Relaxed structures from a DFT study of gaseous SiOF(OH); name: fluoro(hydroxo)oxosilicon

They can include metastable forms and fragments. An ion may have rearranged or come apart. Learned potentials proposed many of the starting structures.

The neutral form of SiOF(OH) (1 F, 1 H, 2 O and 1 Si atoms, singlet), relaxed in ωB97X-D3(BJ):
5
pbc="F F F"
Si -0.025 0.215 -0.419
O 1.206 0.966 -0.857
F -1.376 0.082 -1.212
O -0.272 -0.622 0.936
H 0.467 -0.641 1.553

The cation of SiOF(OH) (1 F, 1 H, 2 O and 1 Si atoms, charge +1, doublet), relaxed in ωB97X-D3(BJ):
5
pbc="F F F"
Si 0.082 0.201 -0.375
O 1.44 0.892 -0.923
F -1.125 0.252 -1.319
O 0.121 -0.44 1.03
H -0.518 -0.905 1.588

The anion of SiOF(OH) (1 F, 1 H, 2 O and 1 Si atoms, charge -1, doublet), relaxed in ωB97X-D3(BJ):
5
pbc="F F F"
Si 0.109 -0.123 -0.621
O 1.174 1.011 -0.622
F -1.396 0.234 -1.197
O -0.292 -0.712 0.924
H 0.405 -0.411 1.516
